Relaxed surfaces of NaPt4Si3 (P4/mmm)

Miller indices refer to the conventional cell with roughly a = 4.0 Å, c = 8.0 Å. A slab's termination, or an adsorbate's site, needn't be the most stable one. Unless it was free, the lattice is the bulk crystal's, which may come from another functional.

A (001) slab with H added as an adsorbate (1 H, 2 Na, 8 Pt and 6 Si atoms), relaxed in RPBE with the first 9 atoms held:
17
Lattice="5.7806 0 0 0 5.7806 0 0 0 22.8699" pbc="T T F"
Na 0 0 6.103
Si 2.89 0 7.275
Si 0 2.89 7.275
Pt 1.449 1.449 8.66
Pt 4.332 1.449 8.66
Pt 1.449 4.332 8.66
Pt 4.332 4.332 8.66
Si 0 0 10.177
Si 2.89 2.89 10.192
Pt 1.452 1.434 11.717
Pt 4.329 1.434 11.717
Pt 1.452 4.347 11.717
Pt 4.329 4.347 11.717
Si 0 2.89 12.964
Si 2.89 0 13.155
Na 2.89 2.89 14.225
H 0 2.89 14.494

A (001) slab with CO added as an adsorbate (1 C, 2 Na, 1 O, 8 Pt and 6 Si atoms), relaxed in RPBE with the first 9 atoms held:
18
Lattice="5.7806 0 0 0 5.7806 0 0 0 22.8699" pbc="T T F"
Na 0 0 6.103
Si 2.89 0 7.275
Si 0 2.89 7.275
Pt 1.449 1.449 8.66
Pt 4.332 1.449 8.66
Pt 1.449 4.332 8.66
Pt 4.332 4.332 8.66
Si 0 0 10.177
Si 2.89 2.89 10.192
Pt 1.46 1.433 11.72
Pt 4.334 1.438 11.704
Pt 1.46 4.347 11.72
Pt 4.335 4.342 11.705
Si 5.776 2.888 12.984
Si 2.916 0.002 13.114
Na 2.886 2.909 14.63
C 5.49 2.874 15.159
O 0.658 2.887 15.882

A (001) slab with CO added as an adsorbate (1 C, 2 Na, 1 O, 8 Pt and 6 Si atoms), relaxed in RPBE with the first 9 atoms held:
18
Lattice="5.7806 0 0 0 5.7806 0 0 0 22.8699" pbc="T T F"
Na 0 0 6.103
Si 2.89 0 7.275
Si 0 2.89 7.275
Pt 1.449 1.449 8.66
Pt 4.332 1.449 8.66
Pt 1.449 4.332 8.66
Pt 4.332 4.332 8.66
Si 0 0 10.177
Si 2.89 2.89 10.192
Pt 1.443 1.443 11.715
Pt 4.339 1.444 11.713
Pt 1.445 4.338 11.713
Pt 4.34 4.339 11.71
Si 5.777 2.895 13.082
Si 2.895 5.777 13.079
Na 2.868 2.869 14.328
C 4.114 4.401 16.055
O 4.746 5.13 16.671

A (001) slab (2 Na, 8 Pt and 6 Si atoms), relaxed in RPBE with the first 9 atoms held:
16
Lattice="5.7806 0 0 0 5.7806 0 0 0 22.8699" pbc="T T F"
Na 0 0 6.103
Si 2.89 0 7.275
Si 0 2.89 7.275
Pt 1.449 1.449 8.66
Pt 4.332 1.449 8.66
Pt 1.449 4.332 8.66
Pt 4.332 4.332 8.66
Si 0 0 10.177
Si 2.89 2.89 10.192
Pt 1.443 1.442 11.709
Pt 4.34 1.442 11.709
Pt 1.443 4.339 11.709
Pt 4.34 4.339 11.709
Si 2.891 0 13.089
Si 0.001 2.89 13.09
Na 2.891 2.89 14.263

A (101) slab (6 Na, 24 Pt and 18 Si atoms), relaxed in r2SCAN:
48
Lattice="8.0403 0 0 0 8.9301 0 0 0 25.5892" pbc="T T F"
Na 0 0.288 7.29
Pt 4.02 5.897 8.328
Pt 0 5.988 8.32
Si 2.04 7.03 8.5
Si 6 7.03 8.5
Pt 1.993 2.373 8.829
Pt 6.047 2.373 8.829
Si 0 3.634 9.195
Si 4.02 3.606 9.216
Si 2.046 0.167 9.665
Si 5.994 0.167 9.665
Pt 1.996 4.914 9.896
Pt 6.045 4.914 9.896
Pt 0 1.258 10.352
Pt 4.02 1.301 10.376
Na 4.02 7.142 10.971
Na 0 7.155 10.97
Pt 0 3.965 11.682
Pt 4.02 3.98 11.677
Pt 2.006 0.404 12.111
Pt 6.034 0.404 12.111
Si 2.01 5.159 12.253
Si 6.031 5.159 12.253
Si 0 1.746 12.786
Si 4.02 1.755 12.803
Si 2.01 7.272 13.336
Si 6.03 7.272 13.336
Pt 2.014 3.096 13.478
Pt 6.027 3.096 13.478
Pt 0 8.451 13.913
Pt 4.02 8.465 13.907
Na 0 5.289 14.618
Na 4.02 5.276 14.619
Pt 0 2.2 15.213
Pt 4.02 2.243 15.237
Pt 2.024 7.516 15.693
Pt 6.016 7.516 15.693
Si 1.974 3.334 15.924
Si 6.067 3.334 15.924
Si 0 8.825 16.373
Si 4.02 8.796 16.394
Pt 2.027 1.128 16.761
Pt 6.014 1.128 16.761
Si 1.98 5.401 17.09
Si 6.061 5.401 17.09
Pt 4.02 6.443 17.269
Pt 0 6.534 17.261
Na 4.02 3.213 18.299

A (102) slab (4 Na, 16 Pt and 12 Si atoms), relaxed in r2SCAN:
32
Lattice="4.0202 0 0 0 11.3239 0 0 0 25.41" pbc="T T F"
Pt 2.01 1.732 7.74
Na 0 8.394 7.908
Si 2.01 10.694 7.851
Pt 0 5.269 8.379
Si 0 2.76 8.498
Pt 0 0.222 8.863
Si 2.01 6.217 8.933
Pt 2.01 3.807 9.561
Pt 2.01 10.205 10.269
Si 2.01 7.857 10.643
Pt 0 2.382 10.975
Na 0 5.615 11.275
Si 0 11.247 11.306
Pt 0 8.785 11.633
Si 2.01 3.341 11.879
Pt 2.01 0.991 12.396
Pt 2.01 7.385 13.014
Si 2.01 5.035 13.531
Pt 0 10.915 13.777
Na 0 2.761 14.135
Si 0 8.453 14.104
Pt 0 5.994 14.435
Si 2.01 0.519 14.767
Pt 2.01 9.495 15.141
Pt 2.01 4.569 15.849
Si 2.01 2.159 16.477
Pt 0 8.154 16.547
Si 0 5.616 16.912
Pt 0 3.107 17.031
Na 0 11.306 17.502
Si 2.01 9.005 17.559
Pt 2.01 6.643 17.67

A (001) slab (4 Na, 16 Pt and 12 Si atoms), relaxed in r2SCAN:
32
Lattice="5.6854 0 0 0 5.6854 0 0 0 30.7681" pbc="T T F"
Na 0 0 7.299
Si 2.843 0 8.473
Si 0 2.843 8.473
Pt 1.423 1.423 9.885
Pt 4.263 1.423 9.885
Pt 1.423 4.263 9.885
Pt 4.263 4.263 9.885
Si 0 0 11.349
Si 2.843 2.843 11.353
Pt 1.421 1.421 12.877
Pt 4.265 1.421 12.877
Pt 1.421 4.265 12.877
Pt 4.265 4.265 12.877
Si 2.843 0 14.201
Si 0 2.843 14.201
Na 0 0 15.385
Na 2.843 2.843 15.383
Si 2.843 0 16.567
Si 0 2.843 16.567
Pt 1.422 1.422 17.891
Pt 4.263 1.422 17.891
Pt 1.422 4.263 17.891
Pt 4.263 4.263 17.891
Si 0 0 19.415
Si 2.843 2.843 19.419
Pt 1.42 1.42 20.884
Pt 4.265 1.42 20.884
Pt 1.42 4.265 20.884
Pt 4.265 4.265 20.884
Si 2.843 0 22.295
Si 0 2.843 22.295
Na 2.843 2.843 23.469

A (112) slab (5 Na, 20 Pt and 15 Si atoms), relaxed in r2SCAN:
40
Lattice="5.6854 0 0 0 9.7933 0 0 0 25.4499" pbc="T T F"
Si 0 3.849 7.44
Na 2.843 5.099 7.584
Pt 1.388 2.078 7.917
Pt 4.297 2.078 7.917
Si 0 0.026 8.17
Pt 1.39 7.855 8.476
Pt 4.296 7.855 8.476
Si 0 5.931 8.644
Si 2.843 2.294 9.734
Pt 1.439 0.375 10.159
Pt 4.246 0.375 10.159
Na 0 3.255 10.416
Si 2.843 8.079 10.378
Pt 1.405 6.063 10.684
Pt 4.281 6.063 10.684
Si 2.843 4.216 11.086
Si 0 0.577 12.049
Pt 1.425 8.462 12.421
Pt 4.261 8.462 12.421
Na 2.843 1.542 12.725
Si 0 6.439 12.725
Pt 1.425 4.416 13.029
Pt 4.261 4.416 13.029
Si 0 2.507 13.401
Si 2.843 8.661 14.364
Pt 1.405 6.814 14.766
Pt 4.281 6.814 14.766
Na 0 9.622 15.034
Si 2.843 4.799 15.071
Pt 1.439 2.709 15.29
Pt 4.246 2.709 15.29
Si 2.843 0.79 15.716
Si 0 6.947 16.806
Pt 1.39 5.023 16.973
Pt 4.296 5.023 16.973
Si 0 3.058 17.28
Pt 1.388 1.006 17.533
Pt 4.297 1.006 17.533
Na 2.843 7.778 17.866
Si 0 9.028 18.01

A (101) slab (3 Na, 12 Pt and 9 Si atoms), relaxed in r2SCAN with the first 8 atoms held:
24
Lattice="4.0202 0 0 0 8.9301 0 0 0 24.9244" pbc="T T F"
Na 0 7.12 11
Pt 0 3.974 11.665
Pt 2.01 0.432 12.13
Si 2.01 5.161 12.263
Si 0 1.75 12.795
Si 2.01 7.27 13.326
Pt 2.01 3.069 13.459
Pt 0 8.457 13.925
Na 0 0.323 7.372
Pt 0 5.969 8.318
Si 2.01 7.05 8.515
Pt 2.01 2.362 8.813
Si 0 3.624 9.181
Si 2.01 0.164 9.706
Pt 2.01 4.91 9.886
Pt 0 1.286 10.371
Na 0 5.271 14.627
Pt 0 2.224 15.229
Pt 2.01 7.514 15.679
Si 2.01 3.318 15.939
Si 0 8.826 16.386
Pt 2.01 1.115 16.769
Si 2.01 5.407 17.095
Pt 0 6.516 17.256

A (111) slab (8 Na, 32 Pt and 24 Si atoms), relaxed in r2SCAN:
64
Lattice="5.6854 0 0 0 16.9312 0 0 0 25.5305" pbc="T T F"
Na 0 0.058 7.253
Si 2.843 3.277 7.834
Pt 1.446 5.269 7.788
Pt 4.239 5.269 7.788
Si 0 11.917 7.938
Pt 1.398 13.928 7.853
Pt 4.287 13.928 7.853
Na 0 7.873 8.887
Si 0 3.876 8.961
Si 2.843 12.471 8.989
Si 2.843 6.375 9.418
Pt 1.451 2.033 9.463
Pt 4.234 2.033 9.463
Pt 1.396 10.621 9.508
Pt 4.289 10.621 9.508
Si 0 14.866 9.551
Na 2.843 16.061 9.73
Si 2.843 8.739 10.181
Si 0 0.234 10.321
Pt 1.449 4.783 10.702
Pt 4.236 4.783 10.702
Pt 1.402 13.291 10.796
Pt 4.284 13.291 10.796
Si 2.843 2.838 11.431
Si 0 11.328 11.487
Pt 1.448 9.429 12.109
Pt 4.238 9.429 12.109
Pt 1.404 0.969 12.173
Pt 4.281 0.969 12.173
Si 0 5.405 12.454
Si 2.843 13.882 12.577
Na 2.843 6.563 12.694
Na 0 15.016 12.836
Si 0 7.697 12.953
Si 2.843 16.174 13.077
Pt 1.439 3.679 13.358
Pt 4.247 3.679 13.358
Pt 1.395 12.15 13.421
Pt 4.29 12.15 13.421
Si 2.843 10.25 14.044
Si 0 1.809 14.1
Pt 1.441 8.287 14.735
Pt 4.244 8.287 14.735
Pt 1.393 16.796 14.829
Pt 4.292 16.796 14.829
Si 2.843 4.414 15.21
Si 0 12.839 15.349
Na 0 5.517 15.801
Si 2.843 6.712 15.979
Pt 1.447 10.957 16.022
Pt 4.239 10.957 16.022
Pt 1.391 2.614 16.068
Pt 4.294 2.614 16.068
Si 0 15.203 16.112
Si 0 9.108 16.542
Si 2.843 0.771 16.569
Na 2.843 13.706 16.643
Si 2.843 9.661 17.593
Si 0 1.371 17.696
Pt 1.444 7.65 17.677
Pt 4.241 7.65 17.677
Pt 1.396 16.309 17.742
Pt 4.289 16.309 17.742
Na 2.843 4.59 18.277

A (113) slab (12 Na, 48 Pt and 36 Si atoms), relaxed in r2SCAN:
96
Lattice="11.3707 0 0 2.8427 11.6753 0 0 0 26.469" pbc="T T F"
Na 11.376 0.359 7.229
Si 2.862 1.143 8.272
Si 8.508 1.122 8.27
Si 2.851 8.805 8.285
Pt 1.427 2.978 8.386
Pt 4.263 2.994 8.408
Pt 7.105 2.975 8.408
Pt 9.946 2.957 8.388
Si 8.528 8.714 8.409
Si 2.846 4.936 8.513
Si 8.528 4.9 8.497
Pt 4.239 6.936 8.587
Pt 7.121 6.897 8.596
Pt 9.934 6.896 8.596
Pt 12.831 6.938 8.59
Na 5.694 9.713 8.899
Na 11.367 9.704 8.907
Si 2.843 10.361 10.124
Si 8.53 10.398 10.114
Pt 1.417 0.662 10.184
Pt 4.265 0.672 10.181
Pt 7.106 0.671 10.186
Pt 9.957 0.661 10.186
Si 5.682 2.706 10.332
Si 11.374 2.704 10.314
Si 5.674 6.764 10.436
Si 11.385 6.756 10.43
Pt 1.404 4.808 10.525
Pt 4.284 4.818 10.537
Pt 7.088 4.816 10.529
Pt 9.967 4.806 10.52
Na 8.529 7.543 11.285
Na 2.844 7.559 11.25
Si 5.685 8.393 12.138
Si 11.372 8.389 12.13
Pt 4.25 10.292 12.127
Pt 7.124 10.289 12.116
Pt 9.938 10.291 12.119
Pt 12.802 10.295 12.13
Si 2.848 0.637 12.245
Si 8.524 0.642 12.248
Pt 1.417 2.661 12.385
Pt 4.268 2.666 12.392
Pt 7.1 2.671 12.392
Pt 9.956 2.666 12.384
Si 2.841 4.622 12.409
Si 8.529 4.625 12.407
Na 5.686 5.447 13.238
Na 11.37 5.445 13.231
Si 2.845 6.27 14.06
Si 8.527 6.268 14.062
Pt 4.269 8.232 14.084
Pt 7.1 8.226 14.085
Pt 9.956 8.221 14.077
Pt 12.788 8.227 14.077
Si 8.532 10.25 14.221
Si 2.837 10.255 14.224
Pt 1.435 0.601 14.342
Pt 4.254 0.598 14.339
Pt 7.118 0.601 14.35
Si 5.684 2.503 14.339
Si 11.371 2.499 14.331
Pt 9.933 0.604 14.353
Na 2.842 3.333 15.219
Na 8.527 3.35 15.184
Pt 4.281 6.084 15.944
Pt 7.089 6.086 15.949
Pt 9.968 6.076 15.94
Pt 12.772 6.074 15.932
Si 5.671 4.136 16.039
Si 11.382 4.128 16.033
Si 11.374 8.186 16.137
Si 5.682 8.188 16.155
Si 2.842 0.531 16.345
Pt 4.269 10.231 16.285
Pt 7.099 10.232 16.283
Pt 9.95 10.221 16.283
Pt 12.791 10.221 16.288
Si 8.526 0.494 16.355
Na 5.689 1.188 17.562
Na 11.362 1.179 17.57
Pt 1.447 3.956 17.882
Pt 4.226 3.954 17.879
Pt 7.122 3.996 17.873
Pt 9.935 3.996 17.873
Si 2.839 5.956 17.956
Si 8.528 5.993 17.972
Si 8.528 2.178 18.06
Pt 4.258 7.914 18.083
Pt 7.11 7.935 18.081
Pt 9.951 7.918 18.061
Pt 12.793 7.898 18.061
Si 2.835 2.087 18.184
Si 2.824 9.75 18.197
Si 8.548 9.77 18.199
Na 5.68 10.533 19.24

A (214) slab (8 Na, 32 Pt and 24 Si atoms), relaxed in r2SCAN:
64
Lattice="8.9893 0 0 3.5957 10.7379 0 0 0 24.8577" pbc="T T F"
Na 3.744 4.611 7.371
Si 6.352 6.372 7.624
Pt 4.623 7.839 7.639
Pt 9.142 0.958 7.694
Si 1.078 3.057 7.911
Si 5.501 10.092 7.87
Pt 2.867 1.564 8.189
Pt 7.289 8.431 8.181
Na 9.078 5.932 8.792
Si 2.711 7.436 8.842
Pt 5.498 2.29 8.887
Pt 9.975 8.983 8.907
Si 7.21 0.622 9.073
Si 6.332 4.499 9.117
Pt 8.158 2.96 9.417
Pt 3.607 9.63 9.487
Pt 1.848 3.544 10.128
Pt 6.338 10.257 10.167
Si 8.149 8.685 10.335
Si 3.662 1.884 10.426
Na 5.409 7.202 10.433
Si 2.702 5.744 10.509
Pt 5.415 0.145 10.767
Pt 4.518 4.202 10.756
Pt 8.093 0.766 11.44
Pt 7.201 4.743 11.394
Na 10.81 8.416 11.747
Si 4.496 9.912 11.657
Si 8.995 3.054 11.757
Si 8.109 6.902 11.877
Pt 1.82 1.362 12.087
Pt 9.902 5.348 12.101
Pt 4.481 1.975 12.757
Pt 3.573 5.961 12.771
Si 6.274 0.421 12.981
Si 5.388 4.269 13.101
Na 7.169 9.645 13.11
Si 4.493 8.15 13.201
Pt 6.29 6.558 13.417
Pt 7.182 2.58 13.464
Pt 9.865 3.121 14.102
Pt 8.968 7.178 14.091
Si 2.692 1.58 14.348
Na 8.974 0.121 14.424
Si 10.721 5.439 14.432
Si 9.829 9.376 14.522
Pt 3.546 3.78 14.73
Pt 2.651 7.804 14.69
Pt 6.225 4.363 15.44
Pt 5.383 8.432 15.371
Si 8.051 2.824 15.74
Si 7.173 6.702 15.785
Pt 8.885 5.033 15.971
Pt 8.004 9.078 15.951
Si 6.279 10.626 16.015
Na 5.305 1.391 16.066
Pt 2.526 5.759 16.669
Pt 10.69 9.631 16.676
Si 4.315 4.267 16.947
Si 3.488 7.969 16.987
Si 8.031 0.952 17.234
Pt 5.241 6.365 17.164
Pt 4.366 10.223 17.218
Na 1.65 2.712 17.486

A (213) slab (14 Na, 56 Pt and 42 Si atoms), relaxed in r2SCAN:
112
Lattice="9.7933 0 0 3.3005 17.6731 0 0 0 25.2444" pbc="T T F"
Na 12.776 17.61 7.293
Si 2.683 5.894 7.555
Si 4.286 14.659 7.57
Pt 4.488 7.24 7.726
Pt 6.04 16.09 7.729
Si 6.494 5.977 8.279
Pt 8.407 7.411 8.332
Na 3.004 11.986 8.314
Si 8.095 14.835 8.277
Pt 10.069 16.232 8.346
Pt 4.428 4.563 8.353
Pt 6.068 13.398 8.353
Na 1.489 3.274 8.573
Si 10.376 6.187 8.721
Si 12.003 14.944 8.738
Si 4.184 9.227 8.842
Si 2.532 0.414 8.856
Pt 8.472 4.717 8.902
Pt 10.073 13.541 8.906
Pt 4.349 1.832 9.143
Pt 5.985 10.668 9.136
Si 6.51 0.597 9.591
Pt 8.47 1.995 9.628
Si 8.145 9.427 9.611
Pt 10.092 10.836 9.667
Pt 6.116 7.988 9.785
Pt 7.757 16.819 9.761
Si 0.627 0.805 10.221
Si 2.261 9.627 10.194
Pt 10.225 8.096 10.282
Pt 11.889 16.927 10.277
Na 3.257 6.708 10.399
Na 4.893 15.536 10.408
Si 4.232 3.727 10.51
Si 5.851 12.558 10.508
Pt 6.14 5.207 10.563
Pt 7.763 14.04 10.564
Pt 10.245 5.388 11.042
Si 8.22 3.939 11.141
Si 9.846 12.767 11.146
Pt 11.872 14.22 11.059
Pt 6.16 2.485 11.216
Pt 7.775 11.32 11.225
Na 3.264 1.182 11.846
Pt 10.236 2.649 11.796
Si 2.312 4.128 11.794
Na 4.895 10.015 11.838
Pt 11.869 11.473 11.793
Si 3.935 12.959 11.802
Pt 9.463 17.431 11.944
Si 5.924 7.115 11.978
Pt 7.807 8.596 11.965
Si 7.571 15.955 11.968
Pt 2.07 8.76 12.491
Pt 3.727 17.597 12.497
Si 9.847 7.306 12.622
Si 11.498 16.142 12.622
Pt 9.475 14.687 12.748
Pt 7.832 5.851 12.754
Pt 2.094 6.016 13.279
Si 3.977 7.496 13.266
Pt 3.739 14.853 13.301
Si 5.631 16.329 13.277
Si 5.966 1.652 13.443
Na 5.007 4.596 13.407
Pt 9.459 11.962 13.449
Na 6.637 13.429 13.398
Pt 7.826 3.138 13.451
Si 7.59 10.483 13.451
Pt 2.127 3.292 14.019
Pt 3.742 12.126 14.029
Si 9.849 1.845 14.098
Si 11.474 10.672 14.103
Pt 7.823 0.392 14.185
Pt 9.45 9.223 14.202
Pt 2.139 0.572 14.681
Si 4.05 2.054 14.736
Pt 3.762 9.405 14.681
Si 5.669 10.884 14.734
Na 6.645 7.904 14.845
Na 8.309 16.748 14.836
Pt 9.47 6.515 14.962
Si 9.275 13.807 15.023
Pt 11.106 15.358 14.968
Si 7.64 4.984 15.051
Pt 3.786 6.624 15.46
Pt 5.446 15.466 15.483
Pt 9.603 3.776 15.578
Si 1.757 5.185 15.634
Pt 11.225 12.617 15.616
Si 3.392 14.014 15.654
Pt 3.917 3.944 16.109
Pt 5.553 12.779 16.102
Pt 9.622 1.07 16.338
Pt 11.223 9.895 16.343
Si 5.718 5.384 16.402
Si 7.369 14.198 16.388
Si 9.319 8.424 16.523
Si 10.992 17.34 16.507
Na 8.413 11.337 16.672
Pt 3.833 1.214 16.892
Na 6.898 2.625 16.93
Pt 1.494 7.2 16.912
Pt 5.474 10.049 16.891
Pt 3.134 16.053 16.898
Si 3.407 8.634 16.965
Si 5.107 17.449 16.967
Pt 5.413 7.372 17.518
Pt 7.162 16.194 17.515
Si 7.219 8.717 17.69
Si 8.917 17.626 17.675
Na 10.22 14.675 17.952

A (114) slab (7 Na, 28 Pt and 21 Si atoms), relaxed in r2SCAN:
56
Lattice="5.6854 0 0 0 13.8881 0 0 0 25.9432" pbc="T T F"
Si 0 12.526 7.479
Na 0 9.28 7.818
Pt 1.415 0.439 7.885
Pt 4.27 0.439 7.885
Si 0 2.352 8.253
Si 0 6.203 8.545
Pt 1.396 4.324 8.585
Pt 4.289 4.324 8.585
Si 2.843 9.885 8.935
Na 2.843 6.966 9.284
Pt 1.421 11.81 9.303
Pt 4.265 11.81 9.303
Si 2.843 13.796 9.752
Pt 1.446 1.978 10.23
Pt 4.239 1.978 10.23
Si 2.843 3.926 10.39
Si 0 7.531 10.562
Pt 1.421 9.472 10.903
Pt 4.264 9.472 10.903
Na 0 4.6 11.293
Si 0 11.465 11.325
Pt 1.419 13.481 11.773
Pt 4.267 13.481 11.773
Si 0 1.542 12.054
Si 2.843 5.339 12.282
Pt 1.406 7.22 12.543
Pt 4.279 7.22 12.543
Na 2.843 2.251 12.972
Si 2.843 9.195 12.972
Pt 1.406 11.17 13.4
Pt 4.279 11.17 13.4
Si 2.843 13.051 13.661
Si 0 2.96 13.889
Pt 1.419 4.909 14.17
Pt 4.267 4.909 14.17
Si 0 6.926 14.618
Na 0 13.79 14.65
Pt 1.421 8.918 15.04
Pt 4.264 8.918 15.04
Si 0 10.86 15.382
Si 2.843 0.576 15.554
Pt 1.446 2.524 15.713
Pt 4.239 2.524 15.713
Si 2.843 4.594 16.192
Pt 1.421 6.58 16.64
Pt 4.265 6.58 16.64
Na 2.843 11.424 16.659
Si 2.843 8.505 17.008
Pt 1.396 0.178 17.358
Pt 4.289 0.178 17.358
Si 0 12.187 17.398
Si 0 2.15 17.69
Pt 1.415 4.063 18.058
Pt 4.27 4.063 18.058
Na 0 9.11 18.126
Si 0 5.864 18.464

A (212) slab (7 Na, 28 Pt and 21 Si atoms), relaxed in r2SCAN:
56
Lattice="8.9301 0 0 -1.8098 8.8053 0 0 0 25.8679" pbc="T T F"
Pt 1.384 1.522 7.547
Si 0.206 8.164 7.634
Na 7.252 1.524 7.678
Pt 2.511 8.094 7.793
Si 1.777 5.922 8.103
Pt 0.558 3.957 8.357
Si 5.214 3.813 8.46
Pt 4.063 1.88 8.678
Pt -0.452 6.468 9.101
Si 7.351 4.316 9.24
Na 5.368 6.74 9.251
Pt 3.18 4.441 9.419
Si 1.792 2.316 9.706
Pt 0.476 0.155 9.875
Si 5.169 0.208 9.877
Pt 2.247 6.941 10.362
Pt -0.478 2.676 10.684
Si 7.297 0.592 10.877
Pt 3.102 0.67 11.124
Na 5.333 2.924 11.315
Si -0.044 7.372 11.316
Pt 7.568 5.23 11.485
Si 3.374 5.297 11.618
Pt 2.172 3.228 11.927
Pt 6.649 7.806 12.282
Si 5.496 5.717 12.554
Pt 1.263 5.777 12.754
Si -0.059 3.659 12.934
Na 3.501 8.061 12.934
Pt 7.549 1.54 13.114
Si 3.315 1.6 13.314
Pt 0.352 8.317 13.586
Pt 6.639 4.089 13.941
Si 5.437 2.021 14.25
Pt 1.243 2.087 14.382
Na 3.478 4.394 14.553
Si 7.045 8.75 14.552
Pt 5.709 6.647 14.744
Si 1.515 6.725 14.991
Pt 0.359 4.641 15.184
Pt 6.565 0.376 15.506
Si 3.642 7.11 15.991
Pt -0.594 7.162 15.993
Si 7.019 5.002 16.162
Pt 5.632 2.877 16.449
Na 3.443 0.577 16.617
Si 1.46 3.001 16.628
Pt 0.333 0.849 16.767
Pt 4.748 5.437 17.19
Si 3.597 3.504 17.408
Pt -0.677 3.361 17.511
Si 7.034 1.395 17.764
Pt 4.491 8.028 18.075
Na 1.56 5.794 18.19
Si 6.795 7.959 18.234
Pt 7.427 5.795 18.321

A (205) slab (9 Na, 36 Pt and 27 Si atoms), relaxed in r2SCAN with the first 27 atoms held:
72
Lattice="4.0202 0 0 0 25.6589 0 0 0 27.1287" pbc="T T F"
Si 2.01 7.265 11.366
Na 0 4.956 11.69
Si 2.01 2.647 12.014
Pt 2.01 0.247 12.223
Pt 0 13.076 12.223
Si 0 10.584 12.315
Pt 0 8.091 12.407
Pt 2.01 20.92 12.407
Si 2.01 18.52 12.616
Na 0 16.211 12.94
Si 2.01 13.902 13.264
Pt 2.01 11.502 13.472
Pt 0 24.331 13.472
Si 0 21.838 13.564
Pt 2.01 6.516 13.657
Pt 0 19.346 13.657
Si 2.01 4.116 13.865
Na 0 1.807 14.189
Si 2.01 25.157 14.513
Pt 0 9.927 14.721
Pt 2.01 22.756 14.721
Si 0 7.434 14.814
Pt 0 4.942 14.906
Pt 2.01 17.771 14.906
Si 2.01 15.37 15.114
Na 0 13.062 15.438
Si 2.01 10.753 15.762
Pt 2.01 1.474 7.741
Si 2.01 24.785 7.723
Si 0 2.439 8.594
Na 0 8.107 8.734
Pt 0 25.515 8.741
Pt 0 4.95 8.784
Si 2.01 10.42 8.832
Pt 2.01 12.779 8.977
Si 2.01 5.822 9.466
Na 0 19.322 9.649
Pt 2.01 3.346 9.76
Si 0 13.737 9.817
Pt 0 11.146 9.924
Pt 0 16.243 10.024
Si 2.01 21.527 10.026
Pt 2.01 23.951 9.968
Si 2.01 17.112 10.707
Pt 0 1.771 11.009
Pt 2.01 14.647 11.01
Pt 0 22.396 11.142
Si 0 24.883 11.09
Pt 2.01 9.64 11.171
Pt 2.01 8.379 15.957
Pt 0 21.259 15.986
Pt 2.01 3.39 16.122
Pt 0 16.24 16.117
Si 0 18.766 16.055
Si 2.01 0.936 16.408
Na 0 24.359 17.048
Pt 0 1.796 17.099
Si 2.01 22.133 17.107
Pt 0 6.88 17.207
Pt 2.01 19.698 17.177
Si 0 4.297 17.319
Pt 2.01 14.663 17.364
Si 2.01 12.192 17.663
Pt 2.01 5.252 18.157
Si 2.01 7.613 18.3
Pt 0 13.065 18.344
Na 0 9.919 18.41
Pt 0 18.186 18.427
Si 0 15.589 18.528
Na 0 21.224 19.254
Pt 2.01 16.561 19.368
Si 2.01 18.922 19.531
